Relaxed surfaces of AsY2Si2Al2 (R-3m)

Miller indices refer to the conventional cell with roughly a = 4.1 Å, c = 30.4 Å. A slab's termination, or an adsorbate's site, needn't be the most stable one. Unless it was free, the lattice is the bulk crystal's, which may come from another functional.

A (01-15) slab (6 Al, 3 As, 6 Si and 6 Y atoms), relaxed in RPBE:
21
Lattice="4.2001 0 0 2.1 11.7377 0 0 0 23.5364" pbc="T T F"
Al 4.2 3.417 8.07
Si 2.1 2.18 8.254
As 4.2 9.838 8.594
Y 4.2 0.052 8.676
Si 4.2 5.77 8.729
Y 2.1 7.88 8.972
Al 2.1 4.582 9.606
Al 2.1 1.619 10.74
Si 4.2 0.429 11.522
Y 4.2 10.014 11.612
As 2.1 7.98 11.768
Y 4.2 5.947 11.924
Si 2.1 3.794 12.015
Al 4.2 2.604 12.797
Al 2.1 11.379 13.931
Y 2.1 8.081 14.565
Si 4.2 10.191 14.807
Y 2.1 4.171 14.861
As 4.2 6.123 14.942
Si 4.2 2.043 15.282
Al 2.1 0.806 15.466

A (01-15) slab with N added as an adsorbate (12 Al, 6 As, 1 N, 12 Si and 12 Y atoms), relaxed in RPBE with the first 26 atoms held:
43
Lattice="8.4002 0 0 2.1 11.7377 0 0 0 23.5364" pbc="T T F"
Al 4.2 3.417 6.82
Al 8.4 3.417 6.82
Si 2.1 2.18 7.004
Si 6.3 2.18 7.004
As 4.2 9.838 7.344
As 8.4 9.838 7.344
Y 4.2 0.052 7.426
Y 8.4 0.052 7.426
Si 4.2 5.77 7.479
Si 8.4 5.77 7.479
Y 2.1 7.88 7.722
Y 6.3 7.88 7.722
Al 2.1 4.582 8.356
Al 6.3 4.582 8.356
Al 2.1 1.619 9.49
Al 6.3 1.619 9.49
Si 4.2 0.429 10.272
Si 8.4 0.429 10.272
Y 4.2 10.014 10.362
Y 8.4 10.014 10.362
As 2.1 7.98 10.518
As 6.3 7.98 10.518
Y 4.2 5.947 10.674
Y 8.4 5.947 10.674
Si 2.1 3.794 10.765
Si 6.3 3.794 10.765
Al 4.205 2.614 11.509
Al 8.396 2.619 11.562
Al 2.096 11.441 12.71
Al 6.276 11.402 12.686
Y 2.1 8.071 13.322
Y 6.314 8.071 13.332
Si 4.198 10.133 13.522
Y 2.139 4.19 13.602
Si 8.412 10.269 13.604
As 4.226 6.118 13.698
As 8.402 6.1 13.691
Y 6.33 4.054 13.762
Si 4.058 2.001 13.934
Si 8.507 2.027 14.047
Al 2.09 0.687 14.363
Al 6.11 0.823 14.51
N 7.086 2.277 15.028

A (01-15) slab with N added as an adsorbate (12 Al, 6 As, 1 N, 12 Si and 12 Y atoms), relaxed in RPBE with the first 26 atoms held:
43
Lattice="8.4002 0 0 2.1 11.7377 0 0 0 23.5364" pbc="T T F"
Al 4.2 3.417 6.82
Al 8.4 3.417 6.82
Si 2.1 2.18 7.004
Si 6.3 2.18 7.004
As 4.2 9.838 7.344
As 8.4 9.838 7.344
Y 4.2 0.052 7.426
Y 8.4 0.052 7.426
Si 4.2 5.77 7.479
Si 8.4 5.77 7.479
Y 2.1 7.88 7.722
Y 6.3 7.88 7.722
Al 2.1 4.582 8.356
Al 6.3 4.582 8.356
Al 2.1 1.619 9.49
Al 6.3 1.619 9.49
Si 4.2 0.429 10.272
Si 8.4 0.429 10.272
Y 4.2 10.014 10.362
Y 8.4 10.014 10.362
As 2.1 7.98 10.518
As 6.3 7.98 10.518
Y 4.2 5.947 10.674
Y 8.4 5.947 10.674
Si 2.1 3.794 10.765
Si 6.3 3.794 10.765
Al 8.422 2.615 11.54
Al 4.212 2.62 11.581
N 3.342 10.094 12.648
Al 2.06 11.432 12.651
Al 6.458 11.535 12.724
Y 6.458 8.06 13.349
Y 2.261 8.201 13.298
Y 2.195 4.201 13.622
Y 6.399 4.189 13.613
Si 8.445 10.239 13.571
As 8.511 6.129 13.687
As 4.294 6.151 13.671
Si 4.621 10.244 13.887
Si 8.551 1.985 13.992
Si 4.345 2.164 14.107
Al 6.406 0.839 14.331
Al 2.309 0.864 14.497

A (01-15) slab (12 Al, 6 As, 12 Si and 12 Y atoms), relaxed in RPBE with the first 26 atoms held:
42
Lattice="8.4002 0 0 2.1 11.7377 0 0 0 23.5364" pbc="T T F"
Al 4.2 3.417 6.82
Al 8.4 3.417 6.82
Si 2.1 2.18 7.004
Si 6.3 2.18 7.004
As 4.2 9.838 7.344
As 8.4 9.838 7.344
Y 4.2 0.052 7.426
Y 8.4 0.052 7.426
Si 4.2 5.77 7.479
Si 8.4 5.77 7.479
Y 2.1 7.88 7.722
Y 6.3 7.88 7.722
Al 2.1 4.582 8.356
Al 6.3 4.582 8.356
Al 2.1 1.619 9.49
Al 6.3 1.619 9.49
Si 4.2 0.429 10.272
Si 8.4 0.429 10.272
Y 4.2 10.014 10.362
Y 8.4 10.014 10.362
As 2.1 7.98 10.518
As 6.3 7.98 10.518
Y 4.2 5.947 10.674
Y 8.4 5.947 10.674
Si 2.1 3.794 10.765
Si 6.3 3.794 10.765
Al 4.2 2.6 11.557
Al 8.4 2.6 11.557
Al 2.1 11.373 12.686
Al 6.301 11.372 12.686
Y 2.099 8.086 13.318
Y 6.299 8.085 13.319
Y 2.099 4.171 13.614
Y 6.298 4.173 13.615
Si 4.2 10.192 13.56
Si 8.4 10.19 13.56
As 4.198 6.123 13.697
As 8.399 6.124 13.696
Si 4.199 2.043 14.041
Si 8.4 2.045 14.042
Al 2.099 0.81 14.196
Al 6.3 0.807 14.201
